Relaxed point defects in Ag2HgS2 (P21/c)

Each is one defect in a periodic cell, named by the atoms that it adds and removes. Nearby atoms may have rearranged, and its site needn't be the most stable one. Unless it was free, the lattice is the bulk crystal's, which may come from another functional.

One Ag vacancy (Ag19Hg10S20, charge -1), loosely relaxed in r2SCAN+rVV10:
49
Lattice="-2.064 -7.9459 -6.2223 -2.0177 -7.9459 6.2601 -8.1635 7.9459 0.0755" pbc="T T T"
Hg -2.096 -7.926 -6.193
Ag -4.762 -5.105 -5.665
S -5.819 -2.942 -4.771
S -3.461 -6.878 -4.537
Ag -4.368 -9.111 -3.647
Ag -8.701 -1.035 -3.489
Hg -3.063 -11.883 -3.07
Hg -3.008 -4.121 -3.083
Hg -7.175 -3.944 -3.061
Ag -5.754 -6.79 -2.466
Ag -5.776 1.178 -2.488
S -2.661 -8.991 -1.67
S -2.763 -1.025 -1.655
S -6.826 -8.98 -1.634
S -6.798 -1.02 -1.624
S -4.423 -12.97 -1.402
S -8.48 -5.025 -1.352
S -4.398 -5.037 -1.364
S -8.527 2.898 -1.346
Ag -1.336 -2.815 -0.691
Ag -5.404 -10.722 -0.591
Ag -5.44 -2.823 -0.602
Ag -9.594 -2.877 -0.478
Hg -4.012 -7.927 -0.015
Hg -8.199 0.016 0.021
Hg -8.169 -7.964 0.083
Hg -4.06 0.039 0.075
Ag -2.642 -5.09 0.64
Ag -6.836 2.787 0.622
Ag -6.764 -5.134 0.687
Ag -10.904 -5.185 0.758
S -3.715 -2.9 1.447
S -3.758 -10.922 1.48
S -7.846 -2.956 1.512
S -7.804 5.062 1.542
S -5.408 -6.952 1.686
S -9.517 -6.94 1.78
S -9.53 1.006 1.759
S -5.449 1.06 1.758
Ag -2.389 -9.156 2.566
Ag -6.457 -9.149 2.584
Ag -6.476 -1.169 2.55
Hg -5.067 -3.96 3.124
Hg -9.164 -3.985 3.251
Ag -3.725 -6.781 3.721
Ag -7.794 1.187 3.744
S -8.849 -0.993 4.658
S -6.437 -4.976 4.818
Ag -7.514 -2.792 5.733

One Hg vacancy (Ag20Hg9S20, charge -2), relaxed in r2SCAN+rVV10:
49
Lattice="-2.064 -7.9459 -6.2223 -2.0177 -7.9459 6.2601 -8.1635 7.9459 0.0755" pbc="T T T"
Ag -4.78 -5.115 -5.464
S -5.843 -2.89 -4.79
S -3.393 -6.926 -4.59
Ag -4.24 -9.169 -3.985
Ag -8.593 -1.148 -3.611
Hg -7.162 -4.019 -3.116
Hg -3.089 -3.946 -3.06
Ag -5.478 -6.86 -2.803
Ag -1.749 -6.645 -2.702
Ag -5.787 1.204 -2.521
S -2.65 -9.01 -1.683
S -6.702 -8.901 -1.63
S -6.856 -0.978 -1.593
S -2.744 -0.994 -1.649
S -4.417 -12.96 -1.383
S -8.483 -4.999 -1.37
S -4.493 -4.953 -1.368
S -8.501 2.927 -1.367
Ag -1.229 -2.674 -0.657
Ag -5.48 -10.775 -0.558
Ag -5.533 -2.782 -0.557
Ag -9.559 -2.852 -0.429
Hg -4.038 -7.963 -0.036
Hg -8.143 -7.925 0.03
Hg -8.204 0.015 0.141
Hg -4.094 -0.023 0.079
Ag -2.683 -5.095 0.54
Ag -6.709 -5.166 0.667
Ag -6.761 2.829 0.67
Ag -11.012 -5.286 0.756
S -3.737 -10.881 1.473
S -7.747 -2.993 1.477
S -3.758 -2.947 1.48
S -7.824 5.014 1.488
S -5.383 -6.969 1.699
S -5.537 0.954 1.736
S -9.492 -6.955 1.757
S -9.591 1.065 1.79
Ag -6.45 -9.152 2.628
Ag -10.487 -1.301 2.794
Ag -6.766 -1.077 2.905
Hg -9.149 -4.001 3.171
Hg -5.078 -3.928 3.227
Hg -9.169 3.972 3.203
Ag -3.643 -6.803 3.716
Ag -8.004 1.22 4.108
S -8.849 -1.027 4.692
S -6.397 -5.058 4.901
Ag -7.459 -2.829 5.58

One Hg vacancy (Ag20Hg9S20, charge -1, atomic moments summing to 0.8 μB), relaxed in r2SCAN+rVV10:
49
Lattice="-2.064 -7.9459 -6.2223 -2.0177 -7.9459 6.2601 -8.1635 7.9459 0.0755" pbc="T T T"
Ag -4.751 -5.252 -5.823
S -5.789 -3.027 -4.722
S -3.474 -6.835 -4.477
Ag -4.13 -9.178 -4.103
Ag -8.531 -1.214 -3.517
Hg -7.16 -4.09 -3.055
Hg -3.116 -3.969 -3.086
Ag -5.443 -6.975 -2.743
Ag -9.845 1.314 -2.651
Ag -5.758 1.215 -2.495
S -2.626 -9.004 -1.685
S -2.731 -0.983 -1.686
S -6.741 -8.921 -1.633
S -6.81 -0.964 -1.571
S -4.428 -12.983 -1.394
S -4.527 -4.96 -1.376
S -8.504 2.965 -1.351
S -8.545 -5 -1.324
Ag -5.41 -10.715 -0.564
Ag -1.236 -2.619 -0.618
Ag -5.501 -2.752 -0.478
Ag -9.556 -2.804 -0.351
Hg -4.027 -7.953 -0.036
Hg -4.099 0.002 0.032
Hg -8.137 -7.952 0.077
Hg -8.214 0.006 0.142
Ag -2.684 -5.142 0.461
Ag -6.739 -5.198 0.583
Ag -11.007 -5.335 0.724
Ag -6.824 2.767 0.669
S -3.695 -2.946 1.433
S -3.734 -10.916 1.458
S -7.712 -2.988 1.484
S -7.809 5.035 1.498
S -5.431 -6.984 1.678
S -5.498 0.971 1.739
S -9.505 -6.965 1.793
S -9.613 1.056 1.792
Ag -6.482 -9.163 2.607
Ag -2.396 -9.257 2.754
Ag -6.804 -0.966 2.85
Hg -9.125 -3.98 3.192
Hg -5.08 -3.857 3.163
Hg -9.168 3.97 3.2
Ag -3.709 -6.731 3.621
Ag -8.113 1.228 4.229
S -8.766 -1.116 4.581
S -6.451 -4.92 4.831
Ag -7.491 -2.693 5.935

One interstitial S atom (Ag20Hg10S21, charge -2), loosely relaxed in r2SCAN+rVV10:
51
Lattice="-2.064 -7.9459 -6.2223 -2.0177 -7.9459 6.2601 -8.1635 7.9459 0.0755" pbc="T T T"
Hg -2.193 -7.918 -6.047
Ag -4.796 -4.824 -5.358
S -5.995 -2.716 -4.667
S -3.661 -6.83 -4.479
Ag -8.631 -1.03 -3.584
Ag -4.482 -9.239 -3.49
Ag -4.345 -1.306 -3.333
Hg -7.275 -3.897 -3.065
Hg -3.148 -3.916 -2.958
Ag -5.892 -6.695 -2.723
Ag -1.8 -6.53 -2.718
Ag -5.652 1.01 -2.354
S -2.511 -8.901 -1.919
S -6.992 -8.878 -1.666
S -6.843 -1.056 -1.565
S -4.44 -12.989 -1.517
S -2.512 -0.884 -1.491
S -8.557 -5.032 -1.411
S -8.448 2.805 -1.302
Ag -5.748 -10.952 -1.118
S -4.613 -5.461 -1.03
Ag -1.331 -2.941 -0.773
Ag -5.176 -2.752 -0.789
Ag -9.602 -2.874 -0.675
Hg -4.129 -7.731 -0.153
Hg -8.28 -0.133 0.108
Hg -4.048 0.089 0.081
Hg -8.08 -7.808 0.198
Ag -6.626 -4.949 0.42
Ag -10.953 -5.283 0.463
Ag -2.637 -5.059 0.721
Ag -6.73 2.852 0.67
S -4.707 -9.88 0.937
S -2.938 -10.812 1.348
S -3.772 -2.914 1.418
S -7.803 5.034 1.407
S -7.782 -3.034 1.533
S -5.583 0.966 1.707
S -9.561 -6.808 1.818
S -9.647 0.94 1.764
S -5.865 -6.775 2.071
Ag -6.571 -1.251 2.647
Hg -5.234 -4.19 2.988
Ag -10.241 -1.403 3.126
Hg -9.156 4.014 3.126
Hg -8.994 -4.193 3.278
Ag -3.667 -6.803 3.401
Ag -7.865 1.276 3.587
S -8.713 -0.796 4.911
S -6.453 -4.938 5.057
Ag -7.499 -2.773 5.652

One interstitial S atom (Ag20Hg10S21, charge -1, atomic moments summing to 0.8 μB), relaxed in r2SCAN+rVV10:
51
Lattice="-2.064 -7.9459 -6.2223 -2.0177 -7.9459 6.2601 -8.1635 7.9459 0.0755" pbc="T T T"
Hg -2.165 -7.942 -6.039
Ag -4.769 -4.926 -5.443
S -5.938 -2.843 -4.654
S -3.623 -6.871 -4.473
Ag -8.622 -1.099 -3.555
Ag -4.493 -9.244 -3.432
Ag -4.31 -1.452 -3.318
Hg -7.301 -3.9 -3.02
Hg -3.085 -4.061 -2.945
Ag -1.713 -6.613 -2.71
Ag -5.89 -6.731 -2.64
Ag -5.54 1.01 -2.523
S -2.549 -8.889 -1.832
S -7.016 -8.893 -1.697
S -6.815 -0.976 -1.618
S -2.568 -0.902 -1.558
S -4.453 -13.005 -1.513
S -8.629 -4.978 -1.358
S -8.456 2.848 -1.305
Ag -5.735 -10.948 -1.111
S -4.653 -5.242 -1.133
Ag -1.357 -2.905 -0.732
Ag -5.296 -2.679 -0.68
Ag -9.683 -2.787 -0.457
Hg -4.023 -7.607 -0.134
Hg -4.045 0.113 0.041
Hg -8.211 -0.032 0.069
Hg -8.134 -7.868 0.168
Ag -10.916 -5.325 0.402
Ag -6.687 -4.944 0.424
Ag -6.755 2.85 0.687
Ag -2.665 -5.073 0.752
S -4.777 -9.853 0.897
S -3.741 -2.886 1.39
S -7.819 5.046 1.429
S -3.151 -10.935 1.52
S -7.834 -2.976 1.511
S -5.53 1.002 1.698
S -9.559 -6.839 1.815
S -9.61 0.94 1.756
S -5.738 -6.751 1.894
Ag -6.57 -1.209 2.592
Hg -5.192 -4.137 2.954
Ag -10.26 -1.401 3.084
Hg -9.152 4.01 3.147
Hg -8.961 -4.168 3.299
Ag -3.663 -6.799 3.417
Ag -7.86 1.265 3.632
S -6.458 -4.94 4.941
S -8.731 -0.842 4.895
Ag -7.48 -2.783 5.72

One interstitial Ag atom (Ag21Hg10S20, charge +1), relaxed in r2SCAN+rVV10:
51
Lattice="-2.064 -7.9459 -6.2223 -2.0177 -7.9459 6.2601 -8.1635 7.9459 0.0755" pbc="T T T"
Hg -2.054 -7.905 -6.068
Ag -4.718 -5.518 -6.078
S -6.135 -2.677 -4.728
S -3.428 -6.777 -4.435
Ag -4.352 -9.086 -3.776
Ag -8.526 -1.145 -3.657
Ag -4.721 -0.958 -3.402
Hg -7.123 -4.063 -3.052
Hg -2.772 -4.097 -2.734
Ag -5.697 -6.739 -2.61
Ag -9.77 1.061 -2.256
Ag -5.992 1.262 -2.169
S -2.789 -8.992 -1.616
S -6.878 -8.811 -1.642
S -2.736 -1.056 -1.649
S -6.907 -1.036 -1.555
Ag -5.309 -10.649 -1.49
S -4.37 -12.912 -1.425
S -4.441 -5.068 -1.279
S -8.475 -5.027 -1.325
S -8.45 2.958 -1.336
Ag -5.451 -2.831 -0.707
Ag -9.497 -2.805 -0.604
Ag -1.348 -2.716 -0.424
Hg -4.096 -7.993 0.138
Hg -4.151 -0.104 0.066
Hg -8.146 -7.865 0.164
Hg -8.179 -0.014 0.209
Ag -10.808 -5.201 0.528
Ag -6.728 -5.155 0.604
Ag -6.691 2.795 0.582
Ag -2.717 -5.13 0.728
Ag -5.853 -10.94 1.153
S -3.717 -2.881 1.384
S -7.797 -2.932 1.472
S -7.739 4.986 1.487
S -3.517 -11.024 1.65
S -5.475 1.009 1.731
S -9.538 -6.861 1.848
S -5.458 -6.931 1.797
S -9.546 1.046 1.847
Ag -2.435 -9.05 2.632
Ag -6.547 -1.176 2.684
Hg -5.199 -3.981 2.936
Hg -9.061 3.876 3.125
Hg -9.137 -3.957 3.176
Ag -3.747 -6.767 3.833
Ag -7.808 1.153 3.9
S -8.911 -0.974 4.71
S -6.432 -4.914 4.797
Ag -7.495 -2.774 5.564

One interstitial Hg atom (Ag20Hg11S20, charge +2), loosely relaxed in r2SCAN+rVV10:
51
Lattice="-2.064 -7.9459 -6.2223 -2.0177 -7.9459 6.2601 -8.1635 7.9459 0.0755" pbc="T T T"
Hg -10.208 0.06 -6.015
S -6.168 -2.626 -4.705
S -3.402 -6.745 -4.436
Ag -4.308 -9.075 -3.827
Ag -8.531 -1.132 -3.673
Ag -4.74 -0.889 -3.387
Hg -7.083 -4.11 -3.034
Ag -5.675 -6.737 -2.707
Hg -2.722 -4.127 -2.576
Ag -9.731 1.037 -2.228
Ag -6.037 1.282 -2.124
S -2.73 -1.079 -1.671
Ag -5.294 -10.619 -1.591
S -2.789 -8.997 -1.637
S -6.859 -8.784 -1.637
S -6.923 -1.042 -1.555
S -4.377 -12.884 -1.44
S -4.504 -5.077 -1.266
S -8.481 -5.038 -1.319
S -8.44 2.957 -1.322
Ag -5.477 -2.832 -0.688
Ag -9.485 -2.799 -0.621
Ag -1.344 -2.643 -0.323
Hg -4.181 -0.165 0.041
Hg -4.069 -7.931 0.095
Ag -2.682 2.323 0.127
Hg -8.139 -7.82 0.151
Hg -8.174 -0.017 0.228
Ag -10.814 -5.217 0.483
Ag -6.742 -5.138 0.642
Ag -6.655 2.806 0.61
Ag -2.722 -5.102 0.757
Hg -5.877 -10.977 1.094
S -3.727 -2.878 1.4
S -7.819 -2.926 1.478
S -7.698 4.97 1.488
S -3.548 -11.087 1.719
S -5.49 0.966 1.714
S -5.447 -6.932 1.787
S -9.543 -6.849 1.844
S -9.563 1.046 1.844
Ag -2.44 -9.064 2.575
Ag -6.562 -1.197 2.734
Hg -5.215 -3.995 2.941
Hg -9.021 3.857 3.121
Hg -9.125 -3.968 3.189
Ag -3.732 -6.774 3.81
Ag -7.82 1.144 3.908
S -8.93 -0.987 4.682
S -6.43 -4.913 4.821
Ag -7.489 -2.763 5.537

S in place of one Ag atom (Ag19Hg10S21, charge +1), relaxed in r2SCAN+rVV10:
50
Lattice="-2.064 -7.9459 -6.2223 -2.0177 -7.9459 6.2601 -8.1635 7.9459 0.0755" pbc="T T T"
Hg -10.081 -0.14 -6.143
Ag -4.703 -5.222 -5.472
S -5.704 -2.942 -4.788
S -3.384 -7.218 -4.45
Ag -4.941 -9.078 -3.696
Ag -8.439 -1.19 -3.573
Hg -3.023 -3.975 -3.065
Hg -7.143 -3.903 -3.119
S -2.131 -7.303 -2.72
Ag -5.756 1.24 -2.578
Ag -5.903 -6.686 -2.357
S -6.755 -9.048 -1.682
S -2.922 -8.867 -1.625
S -6.773 -0.968 -1.609
S -2.733 -1.05 -1.643
S -4.392 -12.911 -1.373
S -4.421 -4.984 -1.401
S -8.514 -4.915 -1.417
S -8.435 2.92 -1.318
Ag -1.307 -2.841 -0.734
Ag -9.422 -2.637 -0.628
Ag -5.534 -2.83 -0.536
Ag -5.452 -10.723 -0.384
Hg -8.104 -7.922 -0.026
Hg -4.153 0.001 -0.013
Hg -8.104 0.094 0.084
Hg -4.182 -7.779 0.155
Ag -2.594 -5.128 0.511
Ag -6.896 -5.159 0.643
Ag -10.737 -5.105 0.581
Ag -6.755 2.876 0.645
S -3.807 -3.082 1.419
S -3.677 -10.92 1.478
S -7.86 -2.91 1.491
S -7.826 5.088 1.524
S -9.464 -6.915 1.661
S -5.416 1.075 1.741
S -9.529 1.038 1.763
S -5.488 -6.802 1.88
Ag -6.423 -9.086 2.53
Ag -2.368 -9.091 2.499
Ag -6.464 -1.158 2.533
Hg -1.056 -3.945 3.069
Hg -5.084 -4.056 3.202
Hg -9.154 -3.958 3.238
Ag -7.783 1.24 3.722
Ag -3.645 -6.848 4.018
S -8.708 -1.028 4.565
S -6.384 -5.052 4.966
Ag -7.373 -2.792 5.681

S in place of one Hg atom (Ag20Hg9S21, charge +2), relaxed in r2SCAN+rVV10:
50
Lattice="-2.064 -7.9459 -6.2223 -2.0177 -7.9459 6.2601 -8.1635 7.9459 0.0755" pbc="T T T"
Ag -4.744 -5.164 -6.002
S -2.268 -7.817 -5.675
S -5.771 -3.065 -4.818
S -3.793 -7.062 -4.645
S -9.687 -2.959 -4.583
Ag -8.771 -0.776 -3.689
Ag -4.602 -9.287 -3.222
Hg -7.186 -4.076 -3.178
Hg -3.003 -4.087 -3.213
Ag -5.696 1.027 -2.299
Ag -5.943 -6.769 -2.178
Ag -9.856 1.34 -1.784
S -2.674 -8.865 -1.686
S -2.706 -1.194 -1.713
S -6.906 -1.059 -1.742
S -6.872 -9.044 -1.604
S -4.55 -12.897 -1.474
S -8.539 -4.979 -1.404
S -4.35 -5.012 -1.447
S -8.504 3.317 -1.255
Ag -5.424 -2.816 -0.835
Ag -9.571 -2.779 -0.457
Ag -0.879 -2.207 -0.351
Ag -5.397 -10.485 -0.255
Hg -4.106 -0.107 -0.024
Hg -8.214 -7.953 0.122
Hg -3.985 -7.891 0.139
Hg -8.072 -0.065 0.161
Ag -10.992 -5.625 0.254
Ag -6.723 2.64 0.413
Ag -6.769 -5.275 0.504
Ag -2.631 -5.037 0.586
S -3.598 -11.075 1.378
S -7.743 -3.051 1.368
S -3.685 -2.843 1.376
S -5.442 0.954 1.707
S -5.43 -6.922 1.795
S -9.471 -6.748 1.821
S -9.55 1.027 1.75
Ag -6.452 -9.156 2.424
Ag -2.367 -9.187 2.466
Ag -6.686 -1.137 2.686
Hg -5.132 -3.937 2.948
Hg -1.062 -3.966 3.053
Hg -9.144 -3.915 3.142
Ag -7.917 1.226 3.843
Ag -3.556 -7.028 4.011
S -8.691 -1.104 4.434
S -6.481 -4.944 4.67
Ag -7.408 -2.703 5.768

S in place of one Hg atom (Ag20Hg9S21, charge +1, atomic moments summing to 0.8 μB), relaxed in r2SCAN+rVV10:
50
Lattice="-2.064 -7.9459 -6.2223 -2.0177 -7.9459 6.2601 -8.1635 7.9459 0.0755" pbc="T T T"
Ag -4.777 -5.171 -6
S -2.297 -7.803 -5.664
S -5.745 -3.041 -4.82
S -3.822 -7.033 -4.631
S -9.695 -2.979 -4.594
Ag -8.772 -0.801 -3.672
Ag -4.602 -9.274 -3.269
Hg -2.985 -4.081 -3.221
Hg -7.163 -4.05 -3.18
Ag -5.719 1.033 -2.299
Ag -5.918 -6.782 -2.216
Ag -9.806 1.298 -1.803
S -2.66 -8.892 -1.697
S -2.721 -1.172 -1.705
S -6.891 -1.068 -1.715
S -6.862 -9.037 -1.601
S -4.546 -12.889 -1.469
S -4.334 -5.022 -1.473
S -8.524 -4.983 -1.438
S -8.499 3.303 -1.29
Ag -5.411 -2.834 -0.806
Ag -9.581 -2.823 -0.472
Ag -0.881 -2.194 -0.367
Ag -5.397 -10.533 -0.305
Hg -4.123 -0.099 -0.019
Hg -8.207 -7.954 0.119
Hg -3.987 -7.91 0.107
Hg -8.062 -0.083 0.19
Ag -11.017 -5.624 0.303
Ag -6.753 -5.273 0.463
Ag -6.747 2.674 0.463
Ag -2.621 -5.064 0.569
S -3.593 -11.033 1.379
S -7.721 -3.035 1.361
S -3.681 -2.877 1.369
S -5.446 0.965 1.713
S -5.407 -6.916 1.766
S -9.456 -6.755 1.819
S -9.532 1.04 1.762
Ag -2.364 -9.162 2.488
Ag -6.449 -9.135 2.46
Ag -6.693 -1.103 2.69
Hg -5.142 -3.94 2.941
Hg -1.054 -3.978 3.059
Hg -9.123 -3.91 3.123
Ag -3.625 -6.962 3.955
Ag -7.922 1.17 3.97
S -8.741 -1.112 4.475
S -6.499 -4.938 4.663
Ag -7.427 -2.695 5.801

Ag in place of one S atom (Ag21Hg10S19, charge +1), relaxed in r2SCAN+rVV10:
50
Lattice="-2.064 -7.9459 -6.2223 -2.0177 -7.9459 6.2601 -8.1635 7.9459 0.0755" pbc="T T T"
Hg -10.23 -0.119 -5.998
Ag -4.686 -5.13 -5.345
S -5.703 -2.822 -4.854
S -3.43 -7.036 -4.394
Ag -4.59 -9.161 -3.529
Hg -2.619 -3.729 -3.421
Ag -8.607 -1.223 -3.445
Hg -7.052 -3.999 -3.238
Ag -1.863 -6.715 -2.404
Ag -5.775 1.136 -2.366
Ag -5.7 -6.661 -2.298
S -6.873 -8.788 -1.613
S -4.181 -4.829 -1.624
S -2.904 -9.108 -1.453
S -8.41 -4.994 -1.5
S -6.911 -0.991 -1.522
S -2.721 -0.981 -1.55
S -4.383 -12.771 -1.35
S -8.447 2.857 -1.322
Ag -5.945 -10.9 -0.769
Ag -5.379 -2.805 -0.838
Ag -1.31 -2.865 -0.735
Ag -9.228 -2.722 -0.713
Hg -8.18 -7.875 0.195
Hg -4.138 -7.849 0.204
Hg -4.089 -0.016 0.178
Ag -10.742 -5.476 0.278
Hg -8.178 0.049 0.261
Ag -2.694 -5.181 0.468
Ag -6.71 -5.126 0.455
Ag -3.477 -10.702 0.62
Ag -6.65 2.863 0.578
S -3.759 -2.958 1.428
S -7.78 5.024 1.444
S -7.837 -2.968 1.499
S -5.485 1.049 1.786
S -9.577 -6.896 1.875
S -5.529 -6.831 1.851
S -9.694 0.984 1.876
Ag -6.508 -1.223 2.677
Ag -2.527 -9.29 2.808
Ag -6.403 -9.183 2.779
Hg -5.187 -4.063 3.01
Hg -1.054 -3.954 2.983
Hg -9.221 -4.053 3.135
Ag -7.848 1.191 3.791
Ag -3.732 -6.721 4.031
S -8.844 -1.005 4.688
S -6.366 -5.044 4.9
Ag -7.376 -2.805 5.505

Ag in place of one S atom (Ag21Hg10S19, charge -1), loosely relaxed in r2SCAN+rVV10:
50
Lattice="-2.064 -7.9459 -6.2223 -2.0177 -7.9459 6.2601 -8.1635 7.9459 0.0755" pbc="T T T"
Ag -4.593 -4.9 -5.554
S -5.779 -2.79 -4.832
S -3.604 -6.951 -4.568
Ag -4.493 -9.225 -3.471
Ag -8.623 -1.104 -3.505
Hg -7.13 -3.875 -3.162
Hg -3.036 -4.195 -2.958
Ag -5.805 -6.664 -2.601
Ag -5.459 0.96 -2.588
Ag -9.871 1.242 -2.467
S -2.619 -8.883 -1.832
S -6.923 -8.814 -1.609
S -2.589 -0.957 -1.601
S -6.804 -0.927 -1.597
S -8.534 -4.858 -1.462
S -4.395 -12.826 -1.437
S -8.443 2.885 -1.273
S -4.607 -5.121 -1.131
Ag -5.501 -10.68 -0.94
Ag -5.425 -2.786 -0.802
Ag -1.429 -2.922 -0.589
Ag -9.622 -2.663 -0.4
Hg -0.094 -0.114 0.094
Hg -4.023 0.043 0.053
Hg -8.164 0.115 0.091
Hg -8.139 -7.832 0.216
Ag -10.816 -5.486 0.27
Hg -4.045 -8.525 0.529
Ag -6.769 -4.992 0.546
Ag -6.575 2.896 0.576
Ag -2.863 -5.207 0.732
Ag -3.717 -11.108 1.305
S -3.809 -2.851 1.434
S -7.706 5.028 1.399
S -7.933 -2.928 1.508
S -5.463 1.006 1.71
S -5.663 -6.843 1.787
S -9.482 1.144 1.831
S -9.567 -6.8 1.858
Ag -6.501 -1.228 2.62
Ag -10.402 -1.203 2.652
Ag -6.181 -9.46 2.768
Hg -5.183 -4.002 3.066
Hg -9.091 4.038 3.099
Hg -9.269 -4.012 3.198
Ag -3.731 -6.663 3.534
Ag -7.726 1.179 3.836
S -8.829 -0.949 4.686
S -6.406 -5.01 4.902
Ag -7.366 -2.76 5.472

Ag in place of one S atom (Ag21Hg10S19, charge -3), relaxed in r2SCAN+rVV10:
50
Lattice="-2.064 -7.9459 -6.2223 -2.0177 -7.9459 6.2601 -8.1635 7.9459 0.0755" pbc="T T T"
Ag -4.727 -4.998 -5.482
S -5.918 -2.819 -4.764
S -3.464 -6.909 -4.479
Ag -8.669 -1 -3.487
Ag -4.364 -9.19 -3.413
Hg -11.153 -3.93 -3.094
Hg -7.256 -3.787 -3.025
Ag -5.71 -6.548 -2.778
Hg -3.293 -4.02 -2.839
Ag -5.47 1.111 -2.518
Ag -1.819 -6.626 -2.282
S -2.405 -9.001 -1.79
S -6.801 -8.745 -1.651
S -6.66 -0.895 -1.619
S -2.528 -0.957 -1.546
S -4.413 -12.847 -1.429
S -8.359 2.955 -1.372
S -8.581 -4.878 -1.343
S -4.703 -5.224 -1.008
Ag -5.7 -10.807 -0.924
Ag -1.379 -2.965 -0.584
Ag -5.497 -2.836 -0.595
Ag -9.706 -2.717 0.006
Hg -8.108 -7.869 0.147
Hg -0.086 -0.147 0.08
Hg -8.096 0.005 0.102
Hg -4.045 -0.003 0.051
Hg -4.234 -8.605 0.336
Ag -10.837 -5.483 0.317
Ag -6.593 2.794 0.404
Ag -2.725 -5.352 0.518
Ag -6.877 -5.144 0.65
Ag -4.007 -11.136 1.283
S -3.548 -2.898 1.416
S -7.457 -2.82 1.426
S -7.653 4.971 1.445
S -5.43 1.074 1.693
S -9.518 -6.928 1.822
S -9.449 1.058 1.832
S -5.585 -6.828 1.921
Ag -10.469 -1.226 2.495
Ag -6.173 -9.302 2.59
Hg -9.837 -3.987 2.602
Ag -6.451 -1.144 2.799
Hg -5.147 -3.961 2.944
Ag -3.649 -6.707 3.597
Ag -7.785 1.199 3.88
S -8.872 -1.008 4.618
S -6.345 -4.872 4.881
Ag -7.446 -2.704 5.621

Ag in place of one S atom (Ag21Hg10S19, charge -2, atomic moments summing to 0.7 μB), relaxed in r2SCAN+rVV10:
50
Lattice="-2.064 -7.9459 -6.2223 -2.0177 -7.9459 6.2601 -8.1635 7.9459 0.0755" pbc="T T T"
Ag -4.795 -5.042 -5.429
S -5.977 -2.83 -4.806
S -3.41 -6.896 -4.468
Ag -4.446 -9.101 -3.582
Ag -8.671 -1.055 -3.468
Hg -3.05 -11.829 -3.135
Hg -7.296 -3.798 -3.04
Ag -5.778 -6.492 -2.853
Hg -3.319 -3.992 -2.876
Ag -5.502 1.066 -2.559
Ag -1.784 -6.662 -2.315
S -2.562 -9.002 -1.727
S -6.722 -8.715 -1.558
S -6.714 -0.936 -1.634
S -2.531 -0.961 -1.544
S -4.423 -12.802 -1.375
S -8.331 2.932 -1.396
S -8.578 -4.855 -1.302
S -4.709 -5.233 -1.068
Ag -5.785 -10.834 -0.819
Ag -1.362 -2.983 -0.654
Ag -5.491 -2.839 -0.577
Ag -9.697 -2.706 0.015
Hg -4.072 -0.051 0.047
Hg -0.063 -0.131 0.066
Hg -8.075 0.012 0.119
Hg -8.16 -7.871 0.168
Hg -4.127 -8.4 0.257
Ag -10.847 -5.425 0.368
Ag -2.678 -5.411 0.37
Ag -6.613 2.852 0.486
Ag -6.828 -5.169 0.69
Ag -3.974 -10.999 1.311
S -3.53 -2.975 1.402
S -7.419 -2.838 1.467
S -7.727 5.009 1.47
S -5.485 1.014 1.674
S -9.416 1.107 1.827
S -9.551 -6.906 1.851
S -5.504 -6.924 1.888
Ag -6.179 -9.326 2.52
Ag -10.396 -1.173 2.481
Hg -9.792 -3.925 2.629
Ag -6.383 -1.233 2.928
Hg -5.09 -4.007 2.97
Ag -3.615 -6.717 3.683
Ag -7.767 1.212 3.918
S -8.844 -0.999 4.619
S -6.332 -4.981 4.85
Ag -7.426 -2.784 5.489

Ag in place of one Hg atom (Ag21Hg9S20, charge -1), loosely relaxed in r2SCAN+rVV10:
50
Lattice="-2.064 -7.9459 -6.2223 -2.0177 -7.9459 6.2601 -8.1635 7.9459 0.0755" pbc="T T T"
Ag -4.784 -5.118 -5.519
S -5.833 -2.902 -4.78
S -3.409 -6.884 -4.519
Ag -4.347 -9.122 -3.883
Ag -8.593 -1.084 -3.743
Hg -7.16 -3.984 -3.088
Hg -3.077 -3.963 -3.086
Ag -5.652 -6.807 -2.617
Ag -9.89 1.235 -2.495
Ag -5.785 1.162 -2.443
S -2.702 -8.992 -1.684
S -2.788 -1.043 -1.668
S -6.768 -8.941 -1.631
S -6.867 -1.027 -1.616
S -4.439 -12.927 -1.4
S -8.488 -4.991 -1.361
S -4.445 -4.98 -1.385
S -8.509 2.946 -1.349
Ag -5.499 -2.798 -0.564
Ag -1.273 -2.687 -0.592
Ag -5.477 -10.742 -0.54
Ag -9.585 -2.844 -0.47
Hg -4.048 -7.939 0.003
Hg -8.127 -7.916 0.063
Hg -8.197 -0.006 0.107
Hg -4.115 -0.029 0.052
Ag -2.658 -5.1 0.578
Ag -6.764 2.797 0.649
Ag -10.971 -5.259 0.696
Ag -6.741 -5.146 0.667
S -3.736 -10.893 1.459
S -7.798 -2.966 1.494
S -3.759 -2.954 1.471
S -7.804 4.983 1.505
S -5.378 -6.918 1.724
S -5.478 0.995 1.743
S -9.454 -6.899 1.777
S -9.542 1.048 1.792
Ag -2.353 -9.177 2.594
Ag -6.46 -9.106 2.557
Ag -6.598 -1.137 2.729
Hg -1.009 -3.971 3.126
Hg -9.17 -3.983 3.197
Hg -5.084 -3.961 3.196
Ag -3.647 -6.86 3.845
Ag -7.902 1.177 4
S -8.837 -1.063 4.624
S -6.411 -5.042 4.891
Ag -7.459 -2.826 5.628
Ag -2.018 -7.945 6.257
